Relaxed structures: P63/mmc Zr2InN(0001) on P-6m2 WC(11-20)

3 cells of Zr2InN(0001) on 2 of WC(11-20), with [01-10] along [0001]; the film is strained by +2.1% and −0.4% in the plane and −0.7% along its normal. The learned potential PET-MAD placed the film on the substrate, for up to three pairs of terminations. DFT then relaxed up to 6 Å on each side of the interface, with the rest of the substrate held and the rest of the film rigid, and the same atoms of each slab alone.

The interface (16 C, 6 In, 6 N, 16 W and 12 Zr atoms), relaxed in r2SCAN+rVV10:
56
Lattice="-5.6658 0 0 -2.8329 -5.0315 0 0 0 38.4" pbc="T T F"
W -5.666 -2.609 6.935
W -2.833 -2.609 6.935
C -7.081 -4.07 6.967
C -4.248 -4.07 6.967
W -5.665 -5.025 8.232
W -2.832 -5.025 8.232
C -4.25 -1.667 8.263
C -1.417 -1.667 8.263
C -7.084 -4.196 9.732
C -4.251 -4.196 9.732
W -5.666 -2.506 9.732
W -2.833 -2.506 9.732
C -4.252 -1.681 11.182
C -1.419 -1.681 11.182
W -5.665 0 11.177
W -2.832 0 11.177
C -7.082 -4.191 12.625
C -4.25 -4.187 12.623
W -5.666 -2.515 12.643
W -2.833 -2.515 12.643
W -5.665 -5.028 14.064
W -2.832 -5.029 14.064
C -4.249 -1.685 14.091
C -1.416 -1.684 14.107
C -7.079 -4.173 15.512
C -4.247 -4.173 15.518
W -5.669 -2.505 15.599
W -2.828 -2.511 15.595
C -4.238 -1.567 16.836
W -5.641 -0.039 16.886
W -2.845 -0.027 16.883
C -1.427 -1.611 17.075
Zr -4.249 -2.124 18.949
Zr -7.106 -3.73 19.116
Zr -1.417 -0.434 19.315
N -3.307 -3.765 20.45
N -6.094 -2.115 20.427
N -3.357 -0.41 20.454
Zr -5.207 -3.741 21.641
Zr -2.393 -2.107 21.642
Zr -5.184 -0.425 21.644
In -7.116 -3.765 24.103
In -4.283 -2.088 24.103
In -1.45 -0.411 24.103
Zr -5.208 -3.762 26.558
Zr -2.376 -2.085 26.558
Zr -5.208 -0.408 26.558
N -3.322 -3.763 27.813
N -6.155 -2.085 27.813
N -3.322 -0.408 27.813
Zr -7.101 -3.763 29.024
Zr -4.268 -2.086 29.024
Zr -1.435 -0.409 29.024
In -5.187 -3.765 31.505
In -2.354 -2.088 31.505
In -5.187 -0.411 31.505

The strained slab of P63/mmc Zr2InN(0001) alone (6 In, 6 N and 12 Zr atoms), relaxed in r2SCAN+rVV10:
24
Lattice="-5.6658 0 0 -2.8329 -5.0315 0 0 0 25.6" pbc="T T F"
Zr -7.091 -3.792 6.655
Zr -4.258 -2.115 6.655
Zr -1.425 -0.438 6.655
N -3.308 -3.795 7.886
N -6.141 -2.118 7.886
N -3.308 -0.441 7.886
Zr -5.198 -3.793 9.1
Zr -2.365 -2.115 9.1
Zr -5.198 -0.438 9.099
In -7.107 -3.791 11.561
In -4.274 -2.114 11.561
In -1.441 -0.437 11.561
Zr -5.2 -3.788 14.016
Zr -2.367 -2.111 14.016
Zr -5.2 -0.434 14.016
N -3.313 -3.789 15.271
N -6.146 -2.112 15.271
N -3.313 -0.435 15.271
Zr -7.092 -3.789 16.482
Zr -4.259 -2.112 16.482
Zr -1.426 -0.435 16.482
In -5.178 -3.791 18.963
In -2.346 -2.114 18.963
In -5.178 -0.437 18.963
